Relaxed structures from a DFT study of interstitial C at the metastable form of the coincidence interface of C54 TiSi2(001) with N-terminated TiN(111)

They can include metastable forms and reference structures, such as a clean host or a free molecule. Learned potentials proposed many of the starting structures, and made any amorphous part.

A periodic cell (CN76Si80Ti97), relaxed in r2SCAN with the first 59 atoms held:
254
Lattice="11.873 4.1324 0 2.3153 12.3972 0 0.2345 0.0124 21.0248" pbc="T T T"
Ti 6.356 7.856 17.347
Ti 3.435 8.077 17.347
Ti 5.11 10.427 17.323
Ti 6.681 12.847 17.29
Ti 1.513 0.639 17.364
Ti 5.979 2.877 17.383
Ti 3.102 3.053 17.412
Ti 10.534 5.026 17.408
Ti 7.616 5.262 17.356
Ti 4.733 5.464 17.391
Ti 12.098 7.407 17.391
Ti 9.21 7.651 17.359
Ti 10.799 10.035 17.421
Ti 7.928 10.238 17.39
Ti 2.23 10.663 17.45
Ti 9.538 12.677 17.424
Ti 11.206 15.053 17.409
Ti 1.791 5.681 17.458
Ti 12.423 12.433 17.457
N 4.486 2.087 18.432
N 7.726 6.929 18.438
N 1.609 2.26 18.488
N 6.113 4.529 18.548
N 10.602 6.675 18.456
N 1.984 7.333 18.47
N 6.452 9.472 18.51
N 5.291 12.108 18.544
N 3.703 9.65 18.623
N 10.833 11.763 18.592
N 7.948 11.984 18.611
N 9.711 14.342 18.601
N 14.264 16.41 18.648
N 9.004 4.4 18.669
N 12.093 9.033 18.698
N 9.258 9.31 18.657
N 12.606 14.183 18.709
N 4.814 7.095 19.03
N 3.217 4.712 19.062
Si 6.618 12.36 19.894
Si 4.128 8.533 19.989
Ti 9.077 11.016 20.009
Ti 4.155 11.219 19.973
Si 8.97 5.514 20.142
Si 1.839 1.852 20.22
Ti 4.311 2.91 20.194
Si 4.253 5.746 20.193
Ti 6.744 7.011 20.166
Ti 11.431 7.12 20.215
Si 9.136 8.355 20.225
Si 6.536 9.832 20.239
Si 9.004 14.188 20.235
Ti 11.276 15.274 20.156
Si 6.627 4.293 20.251
Si 11.645 4.557 20.297
Si 11.561 9.672 20.328
Si 11.361 12.067 20.288
Si 13.204 13.62 20.29
Si 1.997 4.238 20.426
Ti 1.834 7.019 20.368
Ti 2.798 9.06 1.206
Si 7.559 11.791 1.217
Ti 5.247 13.238 1.191
Ti 9.941 13.188 1.244
Ti 9.988 4.939 1.293
Ti 5.232 4.981 1.295
Si 5.202 7.704 1.299
Ti 7.589 9.064 1.251
Si 5.218 10.572 1.28
Si 2.77 11.768 1.294
Si 12.349 14.667 1.349
Si 5.273 2.233 1.376
Si 0.555 2.258 1.427
Si 7.563 3.531 1.364
Si 2.894 3.586 1.399
Si 2.92 6.332 1.372
Si 7.683 6.347 1.357
Si 9.955 7.645 1.407
Si 9.981 10.422 1.35
Ti 12.4 9.08 1.46
Si 12.282 11.755 1.512
Si 2.881 2.181 3.422
Si 5.291 6.368 3.442
Si 2.81 7.721 3.447
Si 7.655 7.673 3.426
Ti 5.22 9.105 3.386
Si 2.892 10.47 3.444
Si 7.643 10.483 3.418
Si 5.175 11.83 3.405
Si 9.928 11.802 3.45
Ti 7.596 13.189 3.414
Ti 0.506 0.787 3.469
Si 5.238 3.554 3.453
Si 9.975 3.555 3.508
Ti 7.64 4.934 3.492
Ti 2.872 4.969 3.498
Si 10.057 6.317 3.5
Si 12.332 7.662 3.542
Ti 10.004 9.069 3.513
Ti 12.341 13.236 3.502
Si 10.013 14.586 3.456
Si 12.4 10.477 3.571
Si 6.439 8.305 5.428
Si 4.068 1.555 5.497
Ti 1.73 2.906 5.616
Ti 6.46 2.896 5.586
Si 8.873 4.233 5.627
Si 4.129 4.301 5.574
Si 6.39 5.57 5.622
Ti 4.046 7.035 5.569
Ti 8.828 6.981 5.638
Si 1.722 8.418 5.644
Si 4.019 9.735 5.564
Si 8.755 9.739 5.602
Ti 11.128 11.147 5.643
Ti 6.41 11.18 5.587
Si 4.075 12.577 5.565
Si 8.807 12.586 5.614
Si 1.657 5.602 5.662
Si 11.212 5.603 5.672
Si 11.215 8.415 5.686
Si 11.116 13.853 5.663
Ti 13.563 15.265 5.65
Si 6.584 9.484 7.461
Si 3.953 5.603 7.635
Ti 4.165 11.151 7.648
Si 6.65 12.885 7.617
Si 1.819 1.493 7.653
Ti 4.087 2.957 7.71
Ti 6.396 7.024 7.687
Si 8.685 8.334 7.729
Ti 8.738 11.102 7.737
Si 11.386 4.248 7.831
Si 8.901 5.48 7.805
Ti 1.713 6.985 7.775
Ti 11.224 7.017 7.814
Si 4.131 8.367 7.77
Si 11.399 9.768 7.798
Si 11.138 12.508 7.806
Si 8.841 13.94 7.814
Ti 11.152 15.251 7.813
Si 1.686 4.223 7.918
Si 6.505 4.273 7.863
Si 13.41 13.856 7.855
C 6.444 11.165 8.218
Si 9.731 9.38 9.471
Si 3.246 9.718 9.497
Si 7.955 6.767 9.56
Si 5.634 8.049 9.805
Si 5.547 10.908 9.834
Ti 1.333 0.514 9.897
Ti 4.973 5.433 9.892
Ti 10.37 5.053 10.024
Si 9.417 11.902 10.004
Ti 12.429 12.524 10.033
Ti 6.023 2.838 10.066
Si 3.203 3.109 10.075
Si 1.769 5.773 10.102
Si 12.073 7.427 10.159
Si 11.191 15.076 10.298
N 6.172 9.495 10.727
N 1.66 2.432 10.926
N 3.161 4.756 10.92
N 4.884 7.12 11.111
N 12.347 9.009 11.057
N 10.853 11.772 11.087
N 5.182 12.093 11.06
N 4.424 2.224 11.154
N 11.813 4.122 11.173
N 8.991 4.226 11.248
N 6.116 4.492 11.187
N 10.74 6.722 11.197
N 7.781 6.921 11.246
N 1.875 7.255 11.159
N 9.406 9.285 11.182
N 3.462 9.691 11.221
N 8.153 11.932 11.215
N 12.447 14.137 11.23
N 9.756 14.368 11.201
Ti 7.887 8.596 12.332
Ti 6.614 11.224 12.329
Ti 3.044 1.365 12.354
Ti 9.16 5.974 12.393
Ti 6.251 6.154 12.385
Ti 3.314 6.449 12.359
Ti 10.718 8.353 12.415
Ti 4.911 8.793 12.377
Ti 2.014 8.987 12.386
Ti 12.241 10.757 12.421
Ti 9.478 10.959 12.447
Ti 3.634 11.397 12.357
Ti 8.167 13.597 12.359
Ti 12.756 15.75 12.445
Ti 7.471 3.653 12.452
Ti 4.607 3.834 12.481
Ti 1.751 4.029 12.507
Ti 12.017 5.731 12.48
Ti 10.986 13.378 12.504
N 1.521 0.663 13.628
N 3.108 3.055 13.648
N 4.716 5.49 13.636
N 1.834 5.686 13.644
N 9.218 7.652 13.622
N 6.339 7.864 13.587
N 3.432 8.061 13.623
N 7.936 10.238 13.604
N 5.07 10.449 13.576
N 6.688 12.852 13.608
N 5.987 2.864 13.652
N 10.517 5.033 13.665
N 7.637 5.268 13.67
N 12.124 7.433 13.658
N 10.827 10.016 13.687
N 2.195 10.646 13.666
N 12.417 12.401 13.668
N 9.546 12.645 13.685
N 11.196 15.04 13.705
Ti 7.707 6.922 14.849
Ti 8.061 11.904 14.832
Ti 5.169 12.1 14.825
Ti 4.479 2.156 14.866
Ti 1.622 2.352 14.894
Ti 9.016 4.304 14.905
Ti 6.106 4.53 14.931
Ti 3.237 4.747 14.914
Ti 10.629 6.708 14.898
Ti 4.842 7.109 14.854
Ti 1.954 7.305 14.922
Ti 12.219 9.089 14.913
Ti 9.327 9.32 14.873
Ti 6.446 9.511 14.863
Ti 3.575 9.72 14.868
Ti 12.578 14.062 14.934
Ti 9.682 14.318 14.923
Ti 14.194 16.463 14.923
Ti 10.951 11.688 14.963
N 2.991 1.402 16.101
N 7.507 3.581 16.146
N 12.005 5.74 16.136
N 9.123 5.976 16.135
N 6.209 6.185 16.134
N 10.717 8.387 16.144
N 7.823 8.581 16.103
N 4.959 8.769 16.089
N 6.573 11.172 16.067
N 3.706 11.371 16.138
N 8.18 13.592 16.108
N 4.597 3.808 16.152
N 1.733 4.019 16.16
N 3.334 6.39 16.169
N 2.072 8.993 16.165
N 12.326 10.752 16.197
N 9.423 10.987 16.17
N 11.057 13.376 16.177
N 12.71 15.739 16.172

A periodic cell (CN76Si80Ti97), relaxed in r2SCAN with the first 59 atoms held:
254
Lattice="11.873 4.1324 0 2.3153 12.3972 0 0.2345 0.0124 21.0248" pbc="T T T"
Ti 6.356 7.856 17.347
Ti 3.435 8.077 17.347
Ti 5.11 10.427 17.323
Ti 6.681 12.847 17.29
Ti 1.513 0.639 17.364
Ti 5.979 2.877 17.383
Ti 3.102 3.053 17.412
Ti 10.534 5.026 17.408
Ti 7.616 5.262 17.356
Ti 4.733 5.464 17.391
Ti 12.098 7.407 17.391
Ti 9.21 7.651 17.359
Ti 10.799 10.035 17.421
Ti 7.928 10.238 17.39
Ti 2.23 10.663 17.45
Ti 9.538 12.677 17.424
Ti 11.206 15.053 17.409
Ti 1.791 5.681 17.458
Ti 12.423 12.433 17.457
N 4.486 2.087 18.432
N 7.726 6.929 18.438
N 1.609 2.26 18.488
N 6.113 4.529 18.548
N 10.602 6.675 18.456
N 1.984 7.333 18.47
N 6.452 9.472 18.51
N 5.291 12.108 18.544
N 3.703 9.65 18.623
N 10.833 11.763 18.592
N 7.948 11.984 18.611
N 9.711 14.342 18.601
N 14.264 16.41 18.648
N 9.004 4.4 18.669
N 12.093 9.033 18.698
N 9.258 9.31 18.657
N 12.606 14.183 18.709
N 4.814 7.095 19.03
N 3.217 4.712 19.062
Si 6.618 12.36 19.894
Si 4.128 8.533 19.989
Ti 9.077 11.016 20.009
Ti 4.155 11.219 19.973
Si 8.97 5.514 20.142
Si 1.839 1.852 20.22
Ti 4.311 2.91 20.194
Si 4.253 5.746 20.193
Ti 6.744 7.011 20.166
Ti 11.431 7.12 20.215
Si 9.136 8.355 20.225
Si 6.536 9.832 20.239
Si 9.004 14.188 20.235
Ti 11.276 15.274 20.156
Si 6.627 4.293 20.251
Si 11.645 4.557 20.297
Si 11.561 9.672 20.328
Si 11.361 12.067 20.288
Si 13.204 13.62 20.29
Si 1.997 4.238 20.426
Ti 1.834 7.019 20.368
Ti 2.813 9.074 1.208
Ti 7.602 9.073 1.249
Si 7.573 11.806 1.209
Ti 9.96 13.205 1.238
Ti 5.266 13.256 1.185
Ti 5.247 5.005 1.292
Ti 10.003 4.959 1.295
Si 5.214 7.72 1.312
Si 9.989 10.429 1.338
Si 5.231 10.58 1.282
Si 2.79 11.787 1.297
Si 12.365 14.685 1.344
Si 0.567 2.275 1.432
Si 5.284 2.264 1.365
Si 2.903 3.594 1.405
Si 7.583 3.558 1.355
Si 2.935 6.345 1.372
Si 7.701 6.378 1.368
Si 9.965 7.657 1.408
Ti 12.416 9.094 1.46
Si 12.299 11.766 1.511
Si 5.245 3.586 3.436
Ti 5.264 9.126 3.41
Si 2.929 10.489 3.444
Si 7.682 10.501 3.385
Si 9.988 11.819 3.436
Si 5.199 11.854 3.387
Ti 7.618 13.217 3.389
Si 10.047 14.601 3.429
Ti 0.539 0.808 3.474
Si 2.941 2.196 3.451
Si 10.009 3.582 3.503
Ti 2.902 4.982 3.503
Ti 7.665 4.957 3.487
Si 10.078 6.347 3.508
Si 5.324 6.392 3.453
Si 2.855 7.731 3.455
Si 7.642 7.698 3.47
Si 12.367 7.681 3.549
Ti 10.043 9.089 3.505
Ti 12.389 13.253 3.494
Si 12.451 10.492 3.567
Ti 6.497 2.943 5.526
Si 6.509 8.456 5.539
Ti 6.475 11.219 5.529
Si 8.849 12.605 5.515
Si 4.154 1.524 5.574
Ti 1.765 2.927 5.626
Si 4.159 4.302 5.586
Si 8.92 4.295 5.616
Si 6.432 5.617 5.614
Ti 4.097 7.075 5.597
Si 4.046 9.779 5.569
Si 8.799 9.8 5.568
Ti 11.198 11.174 5.628
Si 4.146 12.599 5.564
Si 11.195 13.907 5.626
Ti 13.597 15.298 5.638
Si 1.7 5.621 5.673
Si 11.256 5.629 5.674
Ti 8.859 7.03 5.667
Si 1.783 8.449 5.654
Si 11.236 8.453 5.699
Si 3.993 5.608 7.637
Si 6.496 9.813 7.613
Si 9.098 13.995 7.558
Si 1.857 1.535 7.672
Ti 4.158 2.915 7.728
Ti 6.423 7.042 7.685
Si 8.602 8.489 7.724
Ti 4.218 11.175 7.69
Ti 8.831 11.214 7.691
Si 6.538 4.267 7.842
Si 11.438 4.263 7.826
Si 8.881 5.536 7.82
Ti 1.728 7.005 7.787
Ti 11.255 7.022 7.802
Si 4.219 8.424 7.793
Si 11.387 9.79 7.825
Si 11.193 12.549 7.768
Si 6.471 12.599 7.761
Ti 11.239 15.312 7.786
Si 1.723 4.243 7.925
Si 13.417 13.886 7.857
C 7.978 13.204 8.783
Si 8.031 6.913 9.548
Si 9.654 9.555 9.479
Si 3.226 9.703 9.5
Si 5.661 8.038 9.823
Si 5.592 10.893 9.802
Ti 1.385 0.495 9.899
Ti 4.987 5.4 9.906
Ti 5.975 2.712 10.015
Ti 10.388 5.037 10.017
Si 9.213 12.089 10
Si 3.186 3.101 10.076
Si 1.761 5.758 10.098
Ti 12.376 12.498 10.063
Si 12.073 7.424 10.155
Si 11.185 15.08 10.279
N 6.184 9.486 10.776
N 1.652 2.43 10.933
N 3.161 4.748 10.918
N 4.884 7.1 11.103
N 1.857 7.249 11.146
N 12.34 9.004 11.055
N 10.789 11.8 11.075
N 5.172 12.057 11.1
N 4.392 2.217 11.186
N 11.821 4.119 11.159
N 8.983 4.22 11.229
N 6.104 4.458 11.179
N 10.735 6.719 11.188
N 7.78 6.923 11.239
N 9.395 9.305 11.179
N 3.451 9.675 11.223
N 12.432 14.13 11.223
N 9.745 14.336 11.177
N 8.099 11.908 11.303
Ti 7.873 8.598 12.332
Ti 3.028 1.349 12.363
Ti 7.454 3.643 12.426
Ti 9.152 5.967 12.38
Ti 6.252 6.145 12.383
Ti 3.3 6.444 12.353
Ti 10.705 8.349 12.398
Ti 4.9 8.772 12.386
Ti 1.998 8.976 12.379
Ti 12.229 10.755 12.423
Ti 9.48 10.963 12.443
Ti 6.581 11.211 12.354
Ti 3.619 11.38 12.361
Ti 8.145 13.602 12.4
Ti 12.746 15.739 12.438
Ti 4.602 3.827 12.478
Ti 1.745 4.024 12.508
Ti 12.012 5.725 12.473
Ti 10.976 13.368 12.505
N 1.509 0.656 13.634
N 4.71 5.487 13.632
N 1.827 5.684 13.642
N 9.214 7.648 13.615
N 6.332 7.857 13.585
N 3.42 8.053 13.624
N 7.931 10.232 13.612
N 5.054 10.437 13.589
N 6.674 12.847 13.628
N 5.983 2.865 13.655
N 3.099 3.054 13.652
N 10.511 5.028 13.657
N 7.634 5.256 13.659
N 12.115 7.43 13.652
N 10.817 10.011 13.685
N 2.185 10.639 13.665
N 12.41 12.396 13.672
N 9.538 12.642 13.695
N 11.189 15.039 13.699
Ti 7.703 6.918 14.839
Ti 8.057 11.898 14.844
Ti 5.16 12.098 14.832
Ti 4.471 2.159 14.873
Ti 1.613 2.352 14.899
Ti 9.011 4.301 14.899
Ti 6.104 4.524 14.926
Ti 3.231 4.748 14.918
Ti 10.622 6.706 14.893
Ti 4.838 7.103 14.855
Ti 1.949 7.301 14.922
Ti 12.213 9.088 14.906
Ti 9.325 9.314 14.877
Ti 6.437 9.499 14.871
Ti 3.567 9.715 14.869
Ti 12.574 14.059 14.929
Ti 9.681 14.319 14.924
Ti 14.186 16.462 14.922
Ti 10.945 11.686 14.964
N 2.987 1.402 16.104
N 7.505 3.582 16.145
N 12 5.739 16.136
N 9.12 5.975 16.132
N 6.208 6.183 16.132
N 10.717 8.384 16.143
N 7.821 8.576 16.102
N 4.953 8.765 16.092
N 6.568 11.167 16.07
N 3.7 11.369 16.14
N 8.178 13.593 16.109
N 4.595 3.81 16.154
N 1.73 4.019 16.159
N 3.332 6.391 16.169
N 2.066 8.991 16.166
N 12.323 10.75 16.196
N 9.421 10.984 16.172
N 11.055 13.375 16.178
N 12.705 15.737 16.171

A periodic cell (CN76Si80Ti97), relaxed in r2SCAN with the first 59 atoms held:
254
Lattice="11.873 4.1324 0 2.3153 12.3972 0 0.2345 0.0124 21.0248" pbc="T T T"
Ti 6.356 7.856 17.347
Ti 3.435 8.077 17.347
Ti 5.11 10.427 17.323
Ti 6.681 12.847 17.29
Ti 1.513 0.639 17.364
Ti 5.979 2.877 17.383
Ti 3.102 3.053 17.412
Ti 10.534 5.026 17.408
Ti 7.616 5.262 17.356
Ti 4.733 5.464 17.391
Ti 12.098 7.407 17.391
Ti 9.21 7.651 17.359
Ti 10.799 10.035 17.421
Ti 7.928 10.238 17.39
Ti 2.23 10.663 17.45
Ti 9.538 12.677 17.424
Ti 11.206 15.053 17.409
Ti 1.791 5.681 17.458
Ti 12.423 12.433 17.457
N 4.486 2.087 18.432
N 7.726 6.929 18.438
N 1.609 2.26 18.488
N 6.113 4.529 18.548
N 10.602 6.675 18.456
N 1.984 7.333 18.47
N 6.452 9.472 18.51
N 5.291 12.108 18.544
N 3.703 9.65 18.623
N 10.833 11.763 18.592
N 7.948 11.984 18.611
N 9.711 14.342 18.601
N 14.264 16.41 18.648
N 9.004 4.4 18.669
N 12.093 9.033 18.698
N 9.258 9.31 18.657
N 12.606 14.183 18.709
N 4.814 7.095 19.03
N 3.217 4.712 19.062
Si 6.618 12.36 19.894
Si 4.128 8.533 19.989
Ti 9.077 11.016 20.009
Ti 4.155 11.219 19.973
Si 8.97 5.514 20.142
Si 1.839 1.852 20.22
Ti 4.311 2.91 20.194
Si 4.253 5.746 20.193
Ti 6.744 7.011 20.166
Ti 11.431 7.12 20.215
Si 9.136 8.355 20.225
Si 6.536 9.832 20.239
Si 9.004 14.188 20.235
Ti 11.276 15.274 20.156
Si 6.627 4.293 20.251
Si 11.645 4.557 20.297
Si 11.561 9.672 20.328
Si 11.361 12.067 20.288
Si 13.204 13.62 20.29
Si 1.997 4.238 20.426
Ti 1.834 7.019 20.368
Ti 2.784 9.055 1.203
Si 7.543 11.79 1.217
Ti 5.237 13.235 1.19
Ti 9.927 13.186 1.243
Ti 9.974 4.946 1.288
Ti 5.222 4.982 1.297
Si 5.19 7.701 1.308
Ti 7.578 9.058 1.252
Si 9.965 10.419 1.348
Si 5.206 10.559 1.282
Si 2.766 11.772 1.284
Si 12.328 14.671 1.337
Si 5.262 2.235 1.382
Si 0.544 2.259 1.424
Si 7.549 3.542 1.359
Si 2.881 3.572 1.404
Si 2.909 6.318 1.366
Si 7.672 6.363 1.373
Si 9.94 7.648 1.406
Ti 12.389 9.074 1.455
Si 12.268 11.745 1.502
Si 2.873 2.169 3.45
Si 2.789 7.715 3.427
Ti 5.184 9.101 3.413
Si 2.849 10.458 3.428
Si 7.6 10.481 3.403
Si 5.131 11.832 3.386
Si 9.885 11.806 3.446
Ti 7.55 13.187 3.423
Si 9.959 14.594 3.448
Ti 0.456 0.791 3.459
Si 5.199 3.559 3.459
Si 9.914 3.571 3.48
Ti 7.593 4.946 3.497
Ti 2.835 4.963 3.496
Si 10.002 6.328 3.503
Si 5.259 6.37 3.457
Si 7.57 7.685 3.467
Si 12.292 7.659 3.536
Ti 9.962 9.07 3.511
Ti 12.288 13.24 3.471
Si 12.355 10.468 3.555
Si 6.413 8.412 5.546
Ti 6.36 11.184 5.546
Si 4.046 12.576 5.538
Si 4.044 1.506 5.572
Ti 1.686 2.904 5.612
Ti 6.415 2.895 5.586
Si 8.822 4.246 5.621
Si 4.082 4.28 5.578
Si 1.594 5.581 5.634
Si 6.345 5.597 5.643
Ti 3.997 7.031 5.569
Si 1.633 8.383 5.557
Si 3.953 9.752 5.564
Si 8.702 9.787 5.578
Ti 11.083 11.143 5.622
Si 8.764 12.583 5.628
Si 11.036 13.855 5.622
Ti 13.508 15.292 5.575
Si 11.165 5.62 5.666
Ti 8.778 7.001 5.654
Si 11.164 8.417 5.685
Si 1.736 1.503 7.636
Si 3.906 5.572 7.638
Si 6.4 9.768 7.617
Ti 4.098 11.16 7.633
Si 13.228 13.876 7.601
Ti 4.041 2.917 7.715
Ti 1.672 6.989 7.734
Ti 6.297 7.058 7.722
Si 8.522 8.446 7.683
Si 11.318 4.221 7.801
Si 6.447 4.282 7.845
Si 8.819 5.489 7.823
Ti 11.132 7.04 7.824
Si 4.064 8.41 7.777
Si 11.34 9.772 7.782
Ti 8.7 11.109 7.779
Si 11.039 12.513 7.807
Si 6.429 12.605 7.781
Si 8.701 13.908 7.803
Ti 11.083 15.254 7.792
Si 1.639 4.21 7.916
C 2.409 8.673 8.755
Si 7.976 6.876 9.537
Si 9.697 9.3 9.462
Si 3.322 9.984 9.649
Si 5.969 11.031 9.689
Ti 4.971 5.454 9.907
Si 5.713 8.116 9.864
Ti 3.762 12.814 9.857
Ti 10.406 5.043 10.027
Si 9.448 11.855 10.021
Ti 12.48 12.494 10.008
Ti 6.035 2.835 10.054
Si 3.197 3.089 10.08
Si 1.775 5.761 10.111
Si 12.09 7.422 10.151
Si 11.201 15.069 10.28
N 6.292 9.521 10.825
N 1.67 2.422 10.926
N 3.171 4.75 10.918
N 4.913 7.139 11.119
N 12.355 8.996 11.063
N 10.876 11.749 11.099
N 5.245 12.064 11.064
N 4.442 2.223 11.151
N 11.854 4.117 11.153
N 9.015 4.218 11.229
N 6.125 4.494 11.178
N 10.758 6.709 11.189
N 7.8 6.914 11.236
N 1.876 7.228 11.196
N 9.419 9.278 11.19
N 8.18 11.925 11.233
N 12.478 14.124 11.185
N 9.768 14.363 11.192
N 3.519 9.707 11.301
Ti 3.07 1.354 12.348
Ti 7.887 8.603 12.321
Ti 6.62 11.197 12.326
Ti 7.489 3.65 12.442
Ti 9.173 5.969 12.384
Ti 6.271 6.149 12.387
Ti 3.341 6.445 12.365
Ti 10.73 8.339 12.411
Ti 4.941 8.788 12.408
Ti 2.029 8.981 12.4
Ti 12.252 10.744 12.431
Ti 3.684 11.419 12.365
Ti 8.183 13.592 12.358
Ti 12.785 15.745 12.434
Ti 4.62 3.833 12.476
Ti 1.766 4.028 12.508
Ti 12.044 5.723 12.466
Ti 9.49 10.947 12.463
Ti 11.003 13.373 12.491
N 1.537 0.667 13.635
N 6.001 2.863 13.647
N 3.121 3.053 13.645
N 4.729 5.488 13.639
N 1.846 5.683 13.648
N 9.232 7.643 13.621
N 6.356 7.857 13.598
N 3.443 8.058 13.633
N 7.947 10.229 13.613
N 5.084 10.45 13.598
N 6.702 12.85 13.609
N 10.534 5.028 13.654
N 7.651 5.263 13.666
N 12.135 7.428 13.656
N 10.837 10.007 13.693
N 2.211 10.646 13.666
N 12.428 12.399 13.666
N 9.562 12.643 13.683
N 11.212 15.037 13.691
Ti 7.719 6.915 14.849
Ti 8.073 11.904 14.836
Ti 5.183 12.105 14.832
Ti 4.491 2.16 14.867
Ti 1.632 2.348 14.889
Ti 9.025 4.299 14.896
Ti 6.115 4.529 14.926
Ti 3.244 4.743 14.916
Ti 10.639 6.7 14.898
Ti 4.848 7.107 14.86
Ti 1.96 7.302 14.924
Ti 12.224 9.083 14.918
Ti 9.34 9.313 14.876
Ti 6.462 9.509 14.873
Ti 3.579 9.719 14.874
Ti 12.582 14.061 14.934
Ti 9.694 14.317 14.918
Ti 14.203 16.458 14.919
Ti 10.961 11.689 14.965
N 2.999 1.405 16.102
N 7.513 3.581 16.143
N 12.011 5.737 16.135
N 9.129 5.972 16.133
N 6.214 6.183 16.134
N 10.723 8.381 16.146
N 7.829 8.576 16.105
N 4.964 8.768 16.092
N 6.581 11.172 16.07
N 3.711 11.373 16.14
N 8.187 13.594 16.107
N 4.604 3.809 16.153
N 1.738 4.018 16.16
N 3.338 6.39 16.171
N 2.074 8.992 16.165
N 12.33 10.749 16.198
N 9.428 10.985 16.17
N 11.061 13.375 16.177
N 12.715 15.738 16.17
